Relaxed surfaces of CaRh2Si2 (I4/mmm)

Miller indices refer to the conventional cell with roughly a = 4.1 Å, c = 9.9 Å. A slab's termination, or an adsorbate's site, needn't be the most stable one. Unless it was free, the lattice is the bulk crystal's, which may come from another functional.

A (001) slab (6 Ca, 12 Rh and 12 Si atoms), relaxed in r2SCAN:
30
Lattice="4.0719 0 0 0 8.1437 0 0 0 30.0391" pbc="T T F"
Ca 0 0.002 7.747
Si 2.036 2.056 8.818
Si 2.036 6.088 8.822
Rh 0 2.033 10.022
Rh 2.036 4.072 10.018
Rh 0 6.112 10.024
Rh 2.036 0.001 10.051
Si 0 4.071 11.225
Si 0 0.002 11.259
Ca 2.036 2.037 12.537
Ca 2.036 6.106 12.538
Si 0 0.001 13.787
Si 0 4.071 13.79
Rh 0 2.035 15.02
Rh 2.036 4.073 15.019
Rh 0 6.109 15.018
Rh 2.036 8.143 15.021
Si 2.036 2.036 16.249
Si 2.036 6.107 16.252
Ca 0 0.002 17.501
Ca 0 4.07 17.502
Si 2.036 2.037 18.814
Si 2.036 6.106 18.78
Rh 0 2.036 20.021
Rh 2.036 4.075 20.017
Rh 0 6.107 19.988
Rh 2.036 8.139 20.015
Si 0 0.019 21.217
Si 0 4.052 21.221
Ca 2.036 6.105 22.292

A (001) slab (3 Ca, 6 Rh and 6 Si atoms), relaxed in r2SCAN with the first 5 atoms held:
15
Lattice="4.0719 0 0 0 4.0719 0 0 0 28.7635" pbc="T T F"
Ca 2.036 2.036 12.516
Si 0 0 13.792
Rh 2.036 0 15.02
Rh 0 2.036 15.02
Si 2.036 2.036 16.247
Ca 0 0 7.648
Si 2.036 2.036 8.721
Rh 2.036 0 9.996
Rh 0 2.036 9.996
Si 0 0 11.224
Ca 0 0 17.507
Si 2.036 2.036 18.769
Rh 2.036 0 19.956
Rh 0 2.036 19.956
Si 0 0 21.092

A (105) slab (12 Ca, 24 Rh and 24 Si atoms), relaxed in r2SCAN:
60
Lattice="8.1437 0 0 -2.0359 11.3441 0 0 0 25.8019" pbc="T T F"
Ca 0 0.192 7.72
Si 2.049 2.519 7.921
Si 6.095 2.519 7.919
Rh 2.034 4.807 8.208
Rh 6.11 4.807 8.2
Rh 4.072 2.944 8.945
Rh 0 2.973 8.936
Si -0.001 5.406 9.063
Si 4.073 5.364 9.074
Ca 2.042 7.735 9.277
Ca 6.102 7.714 9.338
Si 0.009 10.082 9.577
Si 4.063 10.082 9.58
Rh 2.04 1.102 9.801
Rh 6.104 1.102 9.801
Rh 2.036 10.618 10.655
Rh 6.108 10.61 10.665
Si 0 1.626 10.883
Si 4.072 1.625 10.902
Ca 2.037 4.071 11.079
Ca 6.106 4.07 11.078
Si 0.002 6.429 11.341
Si 4.07 6.42 11.351
Rh -0.004 8.795 11.567
Rh 4.075 8.79 11.566
Rh 2.035 6.979 12.455
Rh 6.109 6.972 12.463
Si 2.037 9.343 12.651
Si 6.107 9.333 12.666
Ca 2.027 0.383 12.901
Ca 6.117 0.382 12.901
Si 0.001 2.776 13.136
Si 4.071 2.766 13.151
Rh -0.001 5.137 13.339
Rh 4.073 5.13 13.347
Rh 2.033 3.319 14.235
Rh 6.111 3.314 14.235
Si 2.038 5.689 14.451
Si 6.105 5.68 14.461
Ca 0.001 8.039 14.724
Ca 4.07 8.038 14.723
Si 2.036 10.484 14.9
Si 6.108 10.483 14.919
Rh 0 1.499 15.137
Rh 4.072 1.491 15.147
Rh 0.004 11.007 16.001
Rh 4.068 11.007 16.001
Si 2.045 2.027 16.222
Si 6.098 2.027 16.225
Ca 0.006 4.395 16.463
Ca 4.066 4.374 16.525
Si 2.035 6.745 16.728
Si 6.109 6.703 16.739
Rh 6.108 9.136 16.866
Rh 2.035 9.165 16.857
Rh -0.002 7.302 17.602
Rh 4.074 7.302 17.594
Si 0.013 9.59 17.882
Si 4.059 9.59 17.881
Ca 0 0.572 18.082

A (103) slab (6 Ca, 12 Rh and 12 Si atoms), relaxed in r2SCAN:
30
Lattice="4.0719 0 0 -2.0359 7.8974 0 0 0 29.2169" pbc="T T F"
Rh 2.036 1.693 7.713
Si 0 7.293 7.955
Ca 2.036 4.822 8.148
Si 0 2.46 8.434
Rh 0 0.06 8.857
Rh 0 6.34 10.113
Si 0 3.975 10.429
Ca 2.036 1.633 10.699
Si 2.036 7.107 11.063
Rh 2.036 4.759 11.381
Rh 0 3.184 12.674
Si 0 0.831 13.012
Ca 0 6.351 13.321
Si 2.036 3.958 13.617
Rh 2.036 1.608 13.959
Rh 0 0.04 15.258
Si 2.036 5.587 15.6
Ca 0 3.195 15.895
Si 2.036 0.817 16.205
Rh 0 6.362 16.543
Rh 2.036 4.786 17.836
Si 2.036 2.439 18.154
Ca 0 0.015 18.518
Si 0 5.57 18.788
Rh 0 3.206 19.103
Rh 2.036 1.588 20.36
Si 0 7.086 20.783
Ca 2.036 4.723 21.069
Si 0 2.253 21.262
Rh 2.036 7.852 21.504

A (104) slab (10 Ca, 20 Rh and 20 Si atoms), relaxed in r2SCAN with the first 15 atoms held:
50
Lattice="4.0719 0 0 0 19.119 0 0 0 25.6823" pbc="T T F"
Rh 2.036 3.933 11.775
Si 2.036 6.31 11.754
Ca 0 8.713 11.775
Si 2.036 11.115 11.795
Rh 2.036 13.492 11.775
Rh 0 2.198 12.841
Rh 0 11.758 12.841
Si 0 14.135 12.821
Ca 2.036 16.538 12.841
Si 0 18.94 12.862
Rh 2.036 0.464 13.907
Si 2.036 2.841 13.887
Ca 0 5.244 13.907
Si 2.036 7.646 13.928
Rh 2.036 10.023 13.907
Si 2.036 18.185 7.648
Ca 0 15.872 7.69
Rh 2.036 1.381 7.761
Si 0 2.069 8.542
Ca 2.036 4.439 8.561
Si 0 6.887 8.702
Rh 0 18.736 8.653
Rh 0 9.201 8.815
Si 2.036 9.856 9.629
Ca 0 12.208 9.648
Si 2.036 14.577 9.645
Rh 2.036 7.434 9.687
Rh 2.036 16.98 9.714
Ca 2.036 0.937 10.69
Si 0 3.288 10.725
Rh 0 5.672 10.734
Rh 0 15.224 10.707
Si 0 17.604 10.737
Rh 0 8.281 14.945
Si 0 10.664 14.957
Ca 2.036 13.028 15.01
Si 0 15.471 14.97
Rh 0 17.837 14.951
Rh 2.036 6.519 15.99
Rh 2.036 16.089 15.989
Si 2.036 18.429 15.961
Ca 0 1.728 16.071
Si 2.036 4.088 16.051
Rh 0 4.75 16.866
Si 0 7.063 16.977
Rh 0 14.319 17.025
Ca 2.036 9.522 17.123
Si 0 11.898 17.125
Rh 2.036 12.55 17.953
Si 2.036 14.856 17.973
